Relaxed surfaces of Co2Zn (P43212)

Miller indices refer to the conventional cell with roughly a = 6.1 Å, c = 18.4 Å. A slab's termination, or an adsorbate's site, needn't be the most stable one. Unless it was free, the lattice is the bulk crystal's, which may come from another functional.

A (001) slab (40 Co and 20 Zn atoms, net moment 70.2 μB), relaxed in r2SCAN with the first 30 atoms held:
60
Lattice="6.1625 0 0 0 6.1625 0 0 0 32.326" pbc="T T F"
Zn 4.384 5.437 5.859
Co 0.586 4.473 5.989
Zn 4.959 2.302 6.38
Co 2.565 0.929 6.55
Co 0.272 0.297 7.11
Co 1.184 2.669 7.269
Co 2.462 4.817 7.401
Co 5.318 4.345 7.943
Co 4.221 0.459 8.056
Co 3.397 2.819 8.326
Co 5.735 2.038 8.821
Zn 1.848 0.762 8.951
Zn 1.283 3.842 9.542
Co 3.497 4.993 9.588
Zn 5.89 5.89 10.016
Co 4.993 3.497 10.443
Zn 3.842 1.283 10.489
Zn 0.769 1.848 11.096
Co 2.024 5.732 11.224
Co 2.846 3.395 11.699
Co 0.4 4.269 11.973
Co 4.38 5.392 12.075
Co 4.864 2.31 12.639
Co 2.681 1.188 12.741
Co 0.236 0.313 13.015
Co 1.057 2.65 13.49
Zn 2.312 4.929 13.619
Zn 5.402 4.365 14.226
Co 4.251 0.416 14.271
Zn 3.354 2.808 14.699
Co 5.749 1.909 15.122
Zn 1.801 0.763 15.18
Zn 1.232 3.845 15.784
Co 3.508 5.107 15.911
Co 5.848 5.922 16.379
Co 4.972 3.486 16.657
Co 3.859 1.304 16.757
Co 0.747 1.774 17.329
Co 1.889 5.761 17.436
Co 2.766 3.324 17.702
Co 0.427 4.153 18.169
Zn 4.314 5.412 18.305
Co 2.661 1.181 18.937
Zn 4.887 2.307 18.904
Zn 0.286 0.275 19.441
Co 1.177 2.677 19.784
Zn 2.328 4.881 19.889
Zn 5.371 4.299 20.44
Co 4.12 0.434 20.609
Co 3.35 2.718 21.064
Co 5.726 1.944 21.343
Co 1.833 0.873 21.478
Co 1.266 3.706 21.974
Co 3.51 4.963 22.14
Co 5.889 5.874 22.259
Co 5.193 3.55 22.875
Zn 3.985 1.114 23.134
Co 1.715 5.553 23.42
Zn 0.676 1.734 23.585
Zn 2.851 3.237 23.798

A (001) slab with O added as an adsorbate (40 Co, 1 O and 20 Zn atoms, net moment 70.5 μB), relaxed in r2SCAN with the first 30 atoms held:
61
Lattice="6.1625 0 0 0 6.1625 0 0 0 32.326" pbc="T T F"
Zn 2.863 3.257 6.008
Zn 0.702 1.746 6.246
Co 1.716 5.557 6.394
Zn 3.955 1.118 6.694
Co 5.192 3.546 6.948
Co 5.879 5.879 7.539
Co 3.505 4.963 7.689
Co 1.275 3.717 7.843
Co 1.82 0.847 8.359
Co 5.72 1.936 8.479
Co 3.346 2.72 8.757
Co 4.123 0.429 9.216
Zn 5.394 4.315 9.363
Co 1.17 2.665 10.016
Zn 2.321 4.879 9.97
Zn 0.273 0.273 10.443
Co 2.665 1.17 10.871
Zn 4.879 2.321 10.917
Zn 4.315 5.394 11.524
Co 0.431 4.138 11.652
Co 2.768 3.317 12.127
Co 1.893 5.762 12.401
Co 0.771 1.783 12.503
Co 3.852 1.298 13.067
Co 4.974 3.482 13.169
Co 5.849 5.927 13.443
Co 3.512 5.106 13.918
Zn 1.234 3.85 14.047
Zn 1.798 0.761 14.653
Co 5.747 1.911 14.699
Zn 3.355 2.806 15.128
Co 4.251 0.414 15.553
Zn 5.396 4.363 15.609
Zn 2.314 4.929 16.214
Co 1.056 2.656 16.34
Co 0.235 0.315 16.805
Co 2.677 1.187 17.086
Co 4.861 2.304 17.191
Co 4.381 5.412 17.766
Co 0.391 4.274 17.864
Co 2.84 3.393 18.128
Co 2.011 5.732 18.606
Zn 0.754 1.844 18.73
Zn 3.843 1.274 19.339
Co 4.977 3.495 19.388
Zn 5.879 5.88 19.867
Co 3.487 4.991 20.244
Zn 1.286 3.832 20.298
Zn 1.857 0.768 20.881
Co 5.737 2.019 21.031
Co 3.409 2.79 21.505
Co 4.228 0.452 21.813
Co 5.305 4.341 21.88
Co 2.436 4.803 22.43
Co 1.209 2.659 22.544
Co 0.246 0.284 22.734
Co 2.63 1.053 23.361
Zn 4.933 2.366 23.488
Co 0.47 4.345 23.857
Zn 4.408 5.366 23.978
O 1.734 5.74 24.105

A (001) slab (40 Co and 20 Zn atoms, net moment 69.9 μB), relaxed in r2SCAN with the first 30 atoms held:
60
Lattice="6.1625 0 0 0 6.1625 0 0 0 32.326" pbc="T T F"
Zn 2.863 3.257 6.008
Zn 0.702 1.746 6.246
Co 1.716 5.557 6.394
Zn 3.955 1.118 6.694
Co 5.192 3.546 6.948
Co 5.879 5.879 7.539
Co 3.505 4.963 7.689
Co 1.275 3.717 7.843
Co 1.82 0.847 8.359
Co 5.72 1.936 8.479
Co 3.346 2.72 8.757
Co 4.123 0.429 9.216
Zn 5.394 4.315 9.363
Co 1.17 2.665 10.016
Zn 2.321 4.879 9.97
Zn 0.273 0.273 10.443
Co 2.665 1.17 10.871
Zn 4.879 2.321 10.917
Zn 4.315 5.394 11.524
Co 0.431 4.138 11.652
Co 2.768 3.317 12.127
Co 1.893 5.762 12.401
Co 0.771 1.783 12.503
Co 3.852 1.298 13.067
Co 4.974 3.482 13.169
Co 5.849 5.927 13.443
Co 3.512 5.106 13.918
Zn 1.234 3.85 14.047
Zn 1.798 0.761 14.653
Co 5.747 1.911 14.699
Zn 3.355 2.806 15.131
Co 4.252 0.414 15.552
Zn 5.397 4.362 15.613
Zn 2.319 4.928 16.217
Co 1.054 2.655 16.342
Co 0.238 0.313 16.808
Co 2.676 1.186 17.086
Co 4.861 2.3 17.192
Co 4.387 5.416 17.769
Co 0.397 4.274 17.871
Co 2.838 3.393 18.133
Co 2.012 5.732 18.604
Zn 0.756 1.845 18.734
Zn 3.836 1.281 19.343
Co 4.977 3.5 19.38
Zn 5.879 5.873 19.882
Co 3.491 4.99 20.235
Zn 1.285 3.837 20.325
Zn 1.845 0.764 20.882
Co 5.724 2.041 21.016
Co 3.388 2.809 21.524
Co 4.211 0.453 21.778
Co 5.298 4.327 21.91
Co 2.467 4.813 22.447
Co 1.172 2.659 22.579
Co 0.264 0.289 22.718
Co 2.559 0.926 23.282
Zn 4.952 2.279 23.464
Co 0.586 4.471 23.85
Zn 4.384 5.451 23.983
